Relaxed structures from a DFT study of interstitial Mg at the Frank partial of interstitial type in Si (Fd-3m)

They can include metastable forms and reference structures, such as a clean host or a free molecule. Learned potentials proposed many of the starting structures, and made any amorphous part.

The defect in the dipole's cell (MgSi624), relaxed in r2SCAN:
625
Lattice="20.0514 -20.3168 -0.0005 20.2121 20.3168 -0.0013 0 0 15.3992" pbc="T T T"
Si 25.355 -12.406 0.022
Si 18.64 -9.77 0.019
Si 14.14 -9.122 0.003
Si 20.886 -9.033 0.041
Si 14.149 -6.742 0.043
Si 25.555 6.815 0.039
Si 18.805 9.017 0.039
Si 25.581 9.202 0.001
Si 21.052 9.771 0.016
Si 14.341 12.385 0.023
Si 25.371 -10.066 0.061
Si 27.657 -9.544 0.106
Si 27.654 -7.166 0.124
Si 20.905 -6.689 0.082
Si 29.926 -6.608 0.14
Si 23.178 -6.021 0.103
Si 16.381 -5.886 0.068
Si 23.212 -3.659 0.141
Si 16.392 -3.511 0.12
Si 11.804 -2.807 0.121
Si 18.668 -2.738 0.131
Si 21.043 2.746 0.13
Si 23.316 3.538 0.119
Si 16.458 3.599 0.142
Si 27.874 3.576 0.103
Si 23.332 5.921 0.064
Si 16.502 5.974 0.101
Si 9.779 6.549 0.134
Si 18.78 6.666 0.079
Si 12.046 7.126 0.121
Si 12.044 9.505 0.105
Si 14.327 10.042 0.06
Si 29.944 -4.224 0.196
Si 25.484 -2.976 0.173
Si 18.717 -0.368 0.195
Si 20.991 0.373 0.198
Si 14.171 2.889 0.169
Si 9.758 4.155 0.178
Si 25.467 -0.598 0.299
Si 14.18 0.47 0.282
Si 11.918 -0.295 0.428
Si 27.729 -0.034 0.514
Si 8.296 -1.335 1.472
Si 31.342 1.34 1.461
Si 6.009 -1.135 1.596
Si 33.636 1.145 1.608
Si 35.844 -1.951 1.745
Si 33.735 -1.118 1.676
Si 5.948 1.126 1.653
Si 3.837 1.953 1.739
Si 37.801 1.978 1.736
Si 22.083 18.351 1.731
Si 19.736 -19.149 1.752
Si 17.554 -15.997 1.837
Si 6.388 -4.76 1.84
Si 8.507 -3.629 1.84
Si 31.162 3.661 1.807
Si 33.288 4.792 1.831
Si 22.129 16.011 1.834
Si 19.935 19.157 1.751
Si 24.114 -16.066 1.87
Si 19.75 -15.208 1.855
Si 26.441 -13.262 1.946
Si 13.079 -13.192 1.863
Si 19.749 -12.878 1.898
Si 15.263 -12.226 1.889
Si 21.984 -12.156 1.921
Si 15.273 -9.867 1.925
Si 10.814 -9.548 1.889
Si 17.501 -9.02 1.948
Si 10.862 -7.176 1.888
Si 33.335 -4.755 1.908
Si 35.625 -4.253 1.871
Si 6.36 4.732 1.9
Si 28.842 7.248 1.882
Si 22.201 9.034 1.945
Si 28.893 9.618 1.891
Si 24.424 9.905 1.924
Si 17.709 12.149 1.919
Si 24.433 12.259 1.885
Si 19.942 12.882 1.896
Si 26.618 13.233 1.864
Si 19.936 15.214 1.854
Si 28.742 -10.459 2.035
Si 22.005 -9.823 1.963
Si 24.282 -9.204 1.989
Si 24.301 -6.845 2.026
Si 17.519 -6.658 1.99
Si 12.984 -6.018 1.971
Si 19.78 -5.891 2.01
Si 12.973 -3.587 2.037
Si 24.472 2.727 2.036
Si 19.923 5.891 2.008
Si 26.709 6.096 1.982
Si 13.114 6.196 2.05
Si 22.183 6.671 1.988
Si 15.393 6.818 2.023
Si 8.695 7.481 2.044
Si 15.416 9.18 1.987
Si 17.69 9.813 1.961
Si 10.961 10.415 2.036
Si 13.257 13.237 1.951
Si 31.009 -7.529 2.051
Si 26.583 -6.236 2.054
Si 26.613 -3.836 2.09
Si 19.813 -3.527 2.053
Si 22.099 -2.806 2.069
Si 15.234 -2.734 2.052
Si 22.125 -0.425 2.129
Si 17.577 0.419 2.127
Si 17.603 2.794 2.069
Si 10.795 3.15 2.138
Si 19.891 3.527 2.05
Si 26.691 3.678 2.103
Si 13.075 3.791 2.085
Si 28.904 -3.247 2.178
Si 15.31 -0.342 2.18
Si 24.391 0.324 2.177
Si 10.879 0.715 2.428
Si 28.816 -0.861 2.484
Si 8.824 -0.067 3.335
Si 30.842 0.062 3.331
Si 5.031 -1.923 3.543
Si 34.629 1.939 3.55
Si 32.522 -1.598 3.586
Si 2.876 -1.156 3.646
Si 36.787 1.169 3.646
Si 7.148 1.595 3.574
Si 20.749 -18.346 3.681
Si 36.839 -1.145 3.668
Si 2.836 1.155 3.663
Si 34.494 4.233 3.746
Si 18.925 18.353 3.681
Si 20.825 -16.005 3.776
Si 23.043 -15.27 3.798
Si 16.454 -15.228 3.764
Si 23.075 -12.958 3.843
Si 16.427 -12.905 3.808
Si 18.641 -12.103 3.827
Si 11.956 -10.222 3.813
Si 9.713 -6.526 3.803
Si 5.182 -4.211 3.755
Si 9.731 -4.14 3.789
Si 32.243 -3.89 3.823
Si 7.445 3.877 3.821
Si 29.962 4.17 3.774
Si 29.989 6.566 3.79
Si 32.12 7.73 3.792
Si 27.746 10.271 3.816
Si 21.054 12.112 3.825
Si 27.791 12.632 3.796
Si 23.264 12.928 3.806
Si 16.618 12.952 3.842
Si 23.225 15.248 3.765
Si 16.644 15.266 3.798
Si 18.858 16.01 3.774
Si 25.356 -12.406 3.873
Si 25.372 -10.066 3.912
Si 18.648 -9.762 3.869
Si 14.116 -9.159 3.853
Si 20.897 -9.018 3.891
Si 14.136 -6.767 3.893
Si 20.922 -6.668 3.931
Si 16.37 -5.9 3.919
Si 23.339 5.912 3.913
Si 18.78 6.665 3.929
Si 25.559 6.831 3.899
Si 18.804 9.016 3.889
Si 25.582 9.215 3.858
Si 21.051 9.771 3.866
Si 14.327 10.042 3.911
Si 14.342 12.385 3.876
Si 27.657 -9.542 3.957
Si 27.656 -7.164 3.976
Si 29.928 -6.611 4
Si 23.201 -5.985 3.953
Si 23.243 -3.609 3.993
Si 16.385 -3.52 3.97
Si 25.53 -2.907 4.021
Si 11.803 -2.807 3.971
Si 18.663 -2.744 3.981
Si 18.714 -0.372 4.045
Si 20.989 0.369 4.045
Si 21.046 2.744 3.977
Si 27.909 2.802 3.961
Si 14.171 2.887 4.019
Si 23.326 3.524 3.96
Si 16.458 3.598 3.992
Si 9.759 4.155 4.028
Si 16.501 5.973 3.951
Si 9.78 6.549 3.984
Si 12.046 7.126 3.972
Si 12.044 9.504 3.958
Si 29.943 -4.23 4.055
Si 25.521 -0.482 4.133
Si 14.179 0.469 4.132
Si 11.917 -0.296 4.278
Si 27.787 0.265 4.282
Si 8.296 -1.334 5.322
Si 31.37 1.341 5.324
Si 6.009 -1.133 5.445
Si 33.729 -1.12 5.51
Si 5.946 1.127 5.504
Si 33.658 1.143 5.455
Si 19.731 -19.147 5.6
Si 35.839 -1.952 5.591
Si 3.834 1.953 5.59
Si 37.795 1.979 5.582
Si 22.081 18.355 5.58
Si 19.933 19.16 5.601
Si 24.115 -16.066 5.72
Si 17.549 -15.996 5.684
Si 19.747 -15.207 5.704
Si 13.075 -13.204 5.713
Si 19.751 -12.876 5.748
Si 15.259 -12.23 5.736
Si 10.811 -9.566 5.738
Si 10.859 -7.187 5.736
Si 6.386 -4.758 5.691
Si 33.332 -4.744 5.749
Si 35.625 -4.253 5.72
Si 8.505 -3.628 5.69
Si 31.181 3.645 5.678
Si 6.36 4.732 5.75
Si 33.296 4.784 5.684
Si 28.841 7.217 5.728
Si 28.891 9.598 5.735
Si 24.43 12.264 5.738
Si 19.94 12.883 5.745
Si 26.616 13.235 5.715
Si 19.936 15.215 5.702
Si 22.126 16.016 5.681
Si 26.442 -13.262 5.796
Si 21.986 -12.152 5.77
Si 15.271 -9.872 5.774
Si 22.01 -9.817 5.812
Si 24.286 -9.195 5.838
Si 17.501 -9.02 5.797
Si 17.52 -6.659 5.839
Si 12.98 -6.027 5.821
Si 26.722 6.05 5.808
Si 22.185 6.666 5.834
Si 22.201 9.031 5.794
Si 15.416 9.179 5.837
Si 17.689 9.813 5.81
Si 24.421 9.91 5.776
Si 17.709 12.149 5.768
Si 13.255 13.246 5.798
Si 28.744 -10.458 5.885
Si 31.009 -7.529 5.904
Si 24.309 -6.832 5.874
Si 26.59 -6.219 5.9
Si 19.782 -5.888 5.859
Si 26.624 -3.811 5.937
Si 12.971 -3.592 5.886
Si 19.815 -3.524 5.902
Si 22.103 -2.797 5.92
Si 15.231 -2.738 5.902
Si 24.475 2.74 5.896
Si 17.603 2.793 5.918
Si 19.892 3.525 5.898
Si 26.733 3.602 5.872
Si 13.075 3.789 5.934
Si 19.923 5.889 5.857
Si 13.114 6.192 5.898
Si 15.393 6.816 5.873
Si 8.696 7.482 5.894
Si 10.962 10.415 5.89
Si 28.903 -3.176 5.994
Si 22.129 -0.419 5.978
Si 15.309 -0.344 6.03
Si 24.395 0.342 6.03
Si 17.575 0.417 5.977
Si 10.795 3.149 5.987
Si 28.811 -0.734 6.293
Si 10.879 0.714 6.278
Si 8.824 -0.066 7.184
Si 30.857 0.068 7.193
Si 5.03 -1.919 7.392
Si 32.532 -1.594 7.432
Si 7.148 1.594 7.423
Si 34.637 1.937 7.403
Si 20.742 -18.345 7.532
Si 2.874 -1.156 7.496
Si 36.835 -1.146 7.514
Si 2.831 1.155 7.514
Si 36.793 1.168 7.499
Si 18.922 18.353 7.53
Si 20.825 -16.003 7.623
Si 23.043 -15.268 7.647
Si 16.457 -15.228 7.616
Si 5.179 -4.206 7.604
Si 9.729 -4.144 7.637
Si 29.96 4.171 7.628
Si 34.499 4.229 7.601
Si 29.988 6.564 7.646
Si 32.121 7.728 7.641
Si 27.788 12.622 7.642
Si 16.647 15.265 7.646
Si 23.22 15.259 7.611
Si 18.86 16.01 7.623
Si 23.077 -12.956 7.691
Si 16.426 -12.906 7.657
Si 25.357 -12.403 7.721
Si 18.64 -12.102 7.676
Si 11.957 -10.224 7.664
Si 18.648 -9.762 7.718
Si 14.117 -9.16 7.702
Si 20.897 -9.017 7.74
Si 14.137 -6.768 7.742
Si 9.711 -6.533 7.651
Si 32.249 -3.883 7.671
Si 7.444 3.876 7.671
Si 25.567 6.793 7.729
Si 18.802 9.016 7.737
Si 25.583 9.19 7.696
Si 21.048 9.771 7.713
Si 27.745 10.256 7.661
Si 21.052 12.113 7.673
Si 14.342 12.387 7.721
Si 23.256 12.942 7.65
Si 16.619 12.951 7.691
Si 25.374 -10.06 7.76
Si 27.66 -9.536 7.805
Si 27.657 -7.155 7.821
Si 20.923 -6.666 7.78
Si 29.923 -6.58 7.835
Si 23.203 -5.982 7.802
Si 16.371 -5.9 7.768
Si 23.245 -3.605 7.843
Si 16.386 -3.52 7.819
Si 11.802 -2.811 7.821
Si 18.664 -2.743 7.831
Si 21.043 2.745 7.829
Si 27.897 2.823 7.816
Si 23.321 3.528 7.815
Si 16.459 3.596 7.841
Si 23.335 5.911 7.764
Si 16.5 5.972 7.8
Si 9.78 6.548 7.833
Si 18.778 6.665 7.777
Si 12.047 7.12 7.821
Si 12.047 9.495 7.804
Si 14.327 10.043 7.759
Si 29.939 -4.18 7.881
Si 25.531 -2.9 7.871
Si 18.716 -0.371 7.895
Si 20.991 0.372 7.896
Si 14.171 2.887 7.869
Si 9.758 4.154 7.878
Si 25.517 -0.477 7.986
Si 14.179 0.468 7.982
Si 11.917 -0.298 8.127
Si 27.774 0.292 8.141
Si 8.296 -1.334 9.17
Si 31.376 1.349 9.18
Si 6.008 -1.133 9.296
Si 33.662 1.143 9.309
Si 35.84 -1.952 9.44
Si 33.73 -1.12 9.362
Si 5.946 1.127 9.353
Si 3.835 1.953 9.438
Si 37.79 1.979 9.439
Si 22.082 18.354 9.431
Si 19.934 19.159 9.449
Si 19.728 -19.148 9.454
Si 17.555 -15.996 9.533
Si 6.385 -4.755 9.536
Si 8.505 -3.627 9.538
Si 31.181 3.651 9.531
Si 33.299 4.788 9.537
Si 22.127 16.014 9.535
Si 24.114 -16.066 9.569
Si 19.751 -15.207 9.553
Si 26.442 -13.263 9.645
Si 13.077 -13.2 9.563
Si 19.752 -12.876 9.596
Si 15.262 -12.228 9.585
Si 21.987 -12.152 9.619
Si 15.272 -9.87 9.624
Si 10.814 -9.561 9.588
Si 17.502 -9.02 9.646
Si 10.861 -7.184 9.585
Si 33.336 -4.747 9.594
Si 35.628 -4.254 9.567
Si 6.359 4.731 9.598
Si 28.845 7.224 9.582
Si 22.197 9.036 9.641
Si 28.894 9.605 9.586
Si 24.413 9.923 9.601
Si 17.71 12.149 9.619
Si 24.426 12.273 9.572
Si 19.942 12.883 9.595
Si 13.256 13.243 9.644
Si 26.614 13.239 9.557
Si 19.936 15.214 9.553
Si 28.743 -10.459 9.731
Si 22.01 -9.817 9.661
Si 24.286 -9.195 9.686
Si 31.01 -7.534 9.73
Si 24.308 -6.832 9.723
Si 17.52 -6.658 9.689
Si 26.59 -6.221 9.749
Si 12.982 -6.025 9.67
Si 19.783 -5.888 9.708
Si 12.971 -3.591 9.735
Si 26.714 3.625 9.715
Si 19.92 5.891 9.705
Si 26.722 6.073 9.664
Si 13.114 6.193 9.75
Si 22.18 6.671 9.682
Si 15.393 6.816 9.722
Si 8.695 7.481 9.742
Si 15.416 9.179 9.685
Si 17.69 9.813 9.661
Si 10.962 10.411 9.726
Si 26.622 -3.812 9.786
Si 19.815 -3.524 9.752
Si 28.902 -3.179 9.843
Si 22.103 -2.798 9.771
Si 15.232 -2.737 9.751
Si 22.127 -0.42 9.831
Si 17.577 0.418 9.828
Si 24.467 2.74 9.753
Si 17.603 2.793 9.769
Si 10.795 3.149 9.837
Si 19.892 3.526 9.75
Si 13.075 3.789 9.785
Si 15.31 -0.343 9.879
Si 24.393 0.341 9.885
Si 28.815 -0.732 10.146
Si 10.878 0.714 10.127
Si 8.824 -0.067 11.034
Si 30.861 0.064 11.039
Si 5.031 -1.923 11.243
Si 32.528 -1.604 11.279
Si 2.876 -1.157 11.347
Si 7.148 1.594 11.272
Si 34.622 1.944 11.263
Si 20.748 -18.346 11.381
Si 36.84 -1.145 11.361
Si 2.835 1.154 11.363
Si 36.781 1.169 11.356
Si 18.927 18.353 11.379
Si 20.825 -16.005 11.474
Si 23.043 -15.271 11.497
Si 16.465 -15.226 11.464
Si 23.074 -12.959 11.541
Si 16.431 -12.903 11.505
Si 18.644 -12.102 11.524
Si 11.959 -10.215 11.516
Si 7.578 -7.676 11.487
Si 9.713 -6.522 11.497
Si 5.182 -4.212 11.454
Si 9.731 -4.136 11.485
Si 32.254 -3.896 11.518
Si 7.444 3.877 11.52
Si 29.97 4.189 11.482
Si 34.507 4.239 11.451
Si 29.996 6.585 11.504
Si 25.539 6.87 11.543
Si 32.127 7.739 11.491
Si 25.573 9.244 11.522
Si 27.744 10.283 11.501
Si 21.054 12.113 11.524
Si 23.265 12.928 11.503
Si 16.618 12.951 11.541
Si 23.225 15.248 11.464
Si 16.645 15.266 11.497
Si 18.859 16.01 11.473
Si 25.355 -12.408 11.57
Si 25.37 -10.068 11.608
Si 18.649 -9.761 11.567
Si 14.12 -9.155 11.552
Si 20.897 -9.019 11.589
Si 14.137 -6.764 11.592
Si 20.921 -6.668 11.63
Si 16.372 -5.898 11.617
Si 23.333 5.921 11.61
Si 18.779 6.666 11.628
Si 18.804 9.017 11.588
Si 21.05 9.772 11.565
Si 14.327 10.041 11.608
Si 14.343 12.383 11.568
Si 27.656 -9.545 11.653
Si 27.653 -7.168 11.668
Si 29.928 -6.623 11.664
Si 23.2 -5.988 11.652
Si 29.953 -4.246 11.692
Si 23.24 -3.612 11.694
Si 16.386 -3.518 11.669
Si 25.528 -2.917 11.724
Si 11.804 -2.806 11.67
Si 18.664 -2.742 11.68
Si 18.717 -0.37 11.746
Si 20.994 0.372 11.75
Si 21.045 2.747 11.681
Si 14.171 2.888 11.719
Si 27.87 2.872 11.674
Si 23.324 3.534 11.672
Si 16.458 3.598 11.691
Si 9.758 4.155 11.727
Si 16.501 5.974 11.65
Si 9.78 6.549 11.683
Si 12.046 7.126 11.67
Si 12.044 9.505 11.653
Si 14.18 0.469 11.831
Si 25.493 -0.492 11.851
Si 11.918 -0.295 11.976
Si 27.755 0.221 12.016
Si 8.297 -1.335 13.021
Si 31.365 1.326 13.043
Si 6.009 -1.135 13.145
Si 33.735 -1.122 13.201
Si 5.948 1.126 13.203
Si 33.665 1.146 13.183
Si 19.734 -19.149 13.301
Si 35.848 -1.95 13.287
Si 3.837 1.953 13.288
Si 37.798 1.978 13.285
Si 22.082 18.351 13.281
Si 19.935 19.157 13.3
Si 24.114 -16.066 13.419
Si 17.553 -15.997 13.385
Si 19.749 -15.209 13.403
Si 13.092 -13.175 13.412
Si 19.748 -12.879 13.447
Si 15.274 -12.217 13.433
Si 10.813 -9.543 13.436
Si 10.861 -7.172 13.433
Si 6.388 -4.76 13.389
Si 33.336 -4.759 13.444
Si 35.626 -4.252 13.418
Si 8.507 -3.629 13.389
Si 31.203 3.689 13.387
Si 6.36 4.732 13.449
Si 33.323 4.813 13.388
Si 28.839 7.272 13.423
Si 28.888 9.635 13.426
Si 24.434 12.26 13.433
Si 19.942 12.882 13.446
Si 26.619 13.233 13.412
Si 19.936 15.214 13.403
Si 22.129 16.011 13.384
Si 26.441 -13.262 13.495
Si 21.983 -12.157 13.469
Si 15.279 -9.86 13.473
Si 22.003 -9.825 13.511
Si 24.28 -9.208 13.535
Si 17.506 -9.015 13.495
Si 17.522 -6.654 13.538
Si 12.984 -6.017 13.52
Si 26.658 3.803 13.515
Si 26.679 6.175 13.463
Si 22.183 6.673 13.533
Si 22.201 9.036 13.492
Si 15.416 9.18 13.536
Si 17.69 9.813 13.511
Si 24.426 9.905 13.467
Si 17.709 12.149 13.469
Si 13.257 13.234 13.493
Si 28.742 -10.458 13.582
Si 31.008 -7.526 13.591
Si 24.297 -6.85 13.573
Si 26.579 -6.246 13.598
Si 19.783 -5.888 13.558
Si 26.611 -3.849 13.636
Si 12.973 -3.586 13.585
Si 19.815 -3.523 13.6
Si 28.923 -3.325 13.649
Si 22.102 -2.801 13.623
Si 15.234 -2.734 13.601
Si 17.603 2.795 13.619
Si 24.479 2.756 13.609
Si 19.891 3.527 13.6
Si 13.075 3.791 13.634
Si 19.923 5.891 13.556
Si 13.114 6.196 13.599
Si 15.393 6.818 13.572
Si 8.695 7.481 13.593
Si 10.96 10.417 13.582
Si 22.134 -0.418 13.684
Si 15.31 -0.341 13.729
Si 17.577 0.419 13.677
Si 10.795 3.15 13.687
Si 24.403 0.339 13.76
Si 10.879 0.715 13.977
Si 28.803 -0.98 14.087
Mg 28.878 1.695 14.199
Si 8.825 -0.068 14.884
Si 30.875 -0.046 14.906
Si 5.032 -1.923 15.092
Si 32.588 -1.649 15.133
Si 7.149 1.594 15.122
Si 34.64 1.945 15.122
Si 20.749 -18.346 15.23
Si 2.876 -1.158 15.196
Si 36.836 -1.146 15.216
Si 2.836 1.153 15.213
Si 36.795 1.167 15.201
Si 18.924 18.352 15.23
Si 20.825 -16.005 15.325
Si 23.043 -15.27 15.347
Si 16.462 -15.228 15.317
Si 5.183 -4.211 15.305
Si 9.732 -4.141 15.338
Si 34.505 4.237 15.307
Si 30.03 4.425 15.322
Si 30.065 6.75 15.337
Si 32.179 7.83 15.338
Si 27.791 12.628 15.343
Si 23.226 15.248 15.314
Si 16.644 15.267 15.348
Si 18.859 16.009 15.324
Si 23.074 -12.958 15.392
Si 16.425 -12.907 15.358
Si 18.637 -12.108 15.376
Si 11.988 -10.153 15.363
Si 9.713 -6.527 15.351
Si 32.252 -3.925 15.372
Si 7.444 3.876 15.37
Si 27.745 10.266 15.363
Si 21.055 12.112 15.374
Si 23.265 12.928 15.355
Si 16.618 12.952 15.391
